Relaxed structures: In(101) on Li3PO4(110) (lithiophosphate structure)

The metal film is strained to fit the substrate, and the learned potential PET-MAD placed it. DFT then relaxed the substrate's upper half and the film's two nearest planes, with the rest of the film rigid.

The strained film alone (48 In atoms), relaxed in r2SCAN+rVV10:
48
Lattice="-7.978 4.8141 0 -7.978 -9.6281 0 0 0 32.6698" pbc="T T F"
In -9.836 -7.145 19.115
In -7.848 -4.736 19.139
In -11.719 -4.617 19.148
In -5.84 -2.337 19.107
In -9.724 -2.208 19.132
In -3.846 0.068 19.136
In -5.724 2.596 19.126
In -15.089 -4.057 19.213
In -13.085 -1.641 19.174
In -7.729 0.192 19.153
In -11.089 0.763 19.191
In -9.093 3.163 19.191
In -11.679 -6.801 21.697
In -9.68 -4.392 21.707
In -7.674 -1.998 21.694
In -5.691 0.423 21.706
In -8.345 -7.59 21.778
In -6.322 -5.199 21.774
In -13.047 -3.608 21.77
In -4.352 -2.776 21.769
In -11.051 -1.212 21.758
In -2.339 -0.381 21.774
In -9.057 1.198 21.769
In -7.049 3.598 21.763
In -6.47 -7.142 24.273
In -9.794 -6.34 24.273
In -13.118 -5.538 24.273
In -4.475 -4.735 24.273
In -7.8 -3.933 24.273
In -11.124 -3.131 24.273
In -2.481 -2.328 24.273
In -5.805 -1.526 24.273
In -9.129 -0.724 24.273
In -0.486 0.079 24.273
In -3.811 0.881 24.273
In -7.135 1.683 24.273
In -9.865 -8.342 26.973
In -7.87 -5.935 26.973
In -11.195 -5.133 26.973
In -14.519 -4.33 26.973
In -5.876 -3.528 26.973
In -9.2 -2.726 26.973
In -12.524 -1.923 26.973
In -3.881 -1.121 26.973
In -7.206 -0.319 26.973
In -10.53 0.484 26.973
In -5.211 2.088 26.973
In -8.535 2.891 26.973

The substrate's slab alone (54 Li, 72 O and 18 P atoms), relaxed in r2SCAN+rVV10:
144
Lattice="-7.978 4.8141 0 -7.978 -9.6281 0 0 0 32.6698" pbc="T T F"
O -8.675 -9.133 5.542
Li -8.407 -7.266 5.5
O -8.675 -4.319 5.542
Li -8.407 -2.452 5.5
O -8.675 0.496 5.542
Li -8.407 2.363 5.5
Li -14.866 -4.865 5.764
Li -6.888 -4.865 5.764
Li -6.888 -0.051 5.764
O -6.639 -6.725 5.896
O -6.638 -1.911 5.896
O -6.638 2.904 5.896
Li -11.325 -7.255 6.387
O -11.059 -4.286 6.429
Li -11.325 -2.441 6.387
Li -3.347 -2.441 6.387
O -11.059 0.528 6.429
O -3.081 0.528 6.429
O -9.677 -6.38 6.589
P -9.641 -4.824 6.629
O -9.677 -1.566 6.589
O -1.699 -1.566 6.589
P -9.641 -0.01 6.629
P -1.663 -0.01 6.629
O -14.112 -3.981 7.226
O -6.134 -3.981 7.226
O -6.134 0.833 7.226
P -6.155 -7.252 7.259
P -6.155 -2.438 7.259
P -6.155 2.376 7.259
O -12.704 -6.739 7.559
Li -12.447 -4.806 7.633
Li -4.468 -4.806 7.633
O -12.704 -1.925 7.559
O -4.726 -1.925 7.559
Li -4.468 0.008 7.633
O -9.121 -4.383 8.03
O -9.121 0.432 8.03
O -1.143 0.432 8.03
Li -9.005 -7.213 8.252
Li -9.005 -2.399 8.252
Li -9.005 2.415 8.252
O -7.118 -6.779 8.376
O -7.118 -1.965 8.376
O -7.118 2.849 8.376
Li -15.261 -4.808 8.583
Li -7.283 -4.808 8.583
Li -7.283 0.006 8.583
Li -11.905 -7.223 9.32
Li -11.905 -2.409 9.32
Li -3.927 -2.409 9.32
O -12.075 -4.366 9.508
O -4.097 -4.366 9.508
O -4.097 0.448 9.508
Li -10.184 -4.819 9.596
Li -10.184 -0.006 9.596
Li -2.206 -0.005 9.596
O -10.039 -6.758 9.834
O -10.039 -1.944 9.834
O -2.061 -1.944 9.834
Li -6.733 -7.229 10.225
Li -6.733 -2.415 10.225
Li -6.733 2.399 10.225
O -14.463 -4.346 10.342
O -6.485 -4.346 10.342
O -6.485 0.468 10.342
O -13.049 -6.403 10.638
P -13.03 -4.86 10.617
P -5.052 -4.86 10.617
O -13.049 -1.589 10.638
O -5.071 -1.589 10.638
P -5.052 -0.046 10.617
P -9.553 -7.267 11.214
O -9.535 -3.996 11.192
P -9.553 -2.453 11.214
O -9.535 0.819 11.192
O -1.557 0.819 11.192
P -9.553 2.361 11.214
O -8.12 -6.753 11.488
O -8.12 -1.939 11.488
O -8.12 2.875 11.488
Li -15.851 -4.822 11.605
Li -7.872 -4.822 11.605
Li -7.872 -0.008 11.605
O -12.546 -4.352 11.998
O -4.568 -4.352 11.998
O -4.568 0.462 11.998
Li -12.397 -2.413 12.234
Li -4.419 -2.413 12.234
Li -4.419 2.401 12.234
O -10.507 -6.775 12.323
O -10.507 -1.961 12.323
O -2.529 -1.961 12.323
Li -10.677 -4.817 12.51
Li -10.677 -0.003 12.51
Li -2.699 -0.003 12.51
Li -7.323 -7.217 13.247
Li -7.323 -2.403 13.247
Li -7.323 2.411 13.247
O -15.468 -4.373 13.456
O -7.49 -4.373 13.456
O -7.49 0.441 13.456
Li -13.579 -4.809 13.577
Li -5.601 -4.809 13.577
Li -5.601 0.005 13.577
O -13.463 -1.977 13.796
O -5.484 -1.977 13.796
O -5.484 2.837 13.796
Li -10.136 -7.216 14.197
Li -10.136 -2.402 14.197
Li -2.158 -2.402 14.197
O -9.881 -4.336 14.277
O -9.881 0.478 14.277
O -1.903 0.478 14.277
O -8.471 -6.391 14.605
P -8.45 -4.847 14.575
O -8.471 -1.577 14.605
P -8.45 -0.033 14.575
P -0.472 -0.033 14.575
O -8.471 3.237 14.605
O -12.908 -3.975 15.237
O -4.93 -3.975 15.237
P -12.944 -2.419 15.197
P -4.966 -2.419 15.197
O -4.93 0.839 15.237
P -4.966 2.395 15.197
O -11.526 -6.695 15.399
Li -11.259 -4.85 15.45
O -11.526 -1.88 15.399
O -3.548 -1.88 15.399
Li -11.259 -0.036 15.45
Li -3.281 -0.036 15.45
O -7.965 -9.137 15.937
O -7.965 -4.323 15.937
O -7.965 0.491 15.937
Li -7.719 -7.275 16.072
Li -7.719 -2.461 16.072
Li -7.719 2.353 16.072
O -5.932 -6.727 16.282
Li -14.172 -4.863 16.332
Li -6.194 -4.862 16.332
O -5.932 -1.913 16.282
Li -6.194 -0.049 16.332
O -5.932 2.901 16.282

The strained film alone (48 In atoms), relaxed in r2SCAN+rVV10:
48
Lattice="-7.978 4.8141 0 -7.978 -9.6281 0 0 0 32.6698" pbc="T T F"
In -7.186 -8.46 18.887
In -10.51 -7.657 18.887
In -5.192 -6.052 18.887
In -8.516 -5.25 18.887
In -11.84 -4.448 18.887
In -3.197 -3.645 18.887
In -6.521 -2.843 18.887
In -9.845 -2.041 18.887
In -1.203 -1.238 18.887
In -4.527 -0.436 18.887
In -7.851 0.366 18.887
In -5.856 2.773 18.887
In -8.535 -7.284 21.453
In -11.859 -6.481 21.453
In -6.541 -4.876 21.453
In -9.865 -4.074 21.453
In -13.189 -3.272 21.453
In -4.546 -2.469 21.453
In -7.87 -1.667 21.453
In -11.194 -0.865 21.453
In -2.552 -0.062 21.453
In -5.876 0.74 21.453
In -9.2 1.542 21.453
In -7.205 3.949 21.453
In -6.67 -6.867 23.975
In -9.994 -6.065 23.975
In -13.318 -5.263 23.975
In -4.675 -4.46 23.975
In -7.999 -3.658 23.975
In -11.324 -2.856 23.975
In -2.681 -2.053 23.975
In -6.005 -1.251 23.975
In -9.329 -0.449 23.975
In -0.686 0.354 23.975
In -4.01 1.156 23.975
In -7.335 1.958 23.975
In -10.065 -8.067 26.674
In -8.07 -5.66 26.674
In -11.394 -4.858 26.674
In -14.719 -4.055 26.674
In -6.076 -3.253 26.674
In -9.4 -2.451 26.674
In -12.724 -1.648 26.674
In -4.081 -0.846 26.674
In -7.405 -0.044 26.674
In -10.73 0.759 26.674
In -5.411 2.363 26.674
In -8.735 3.166 26.674
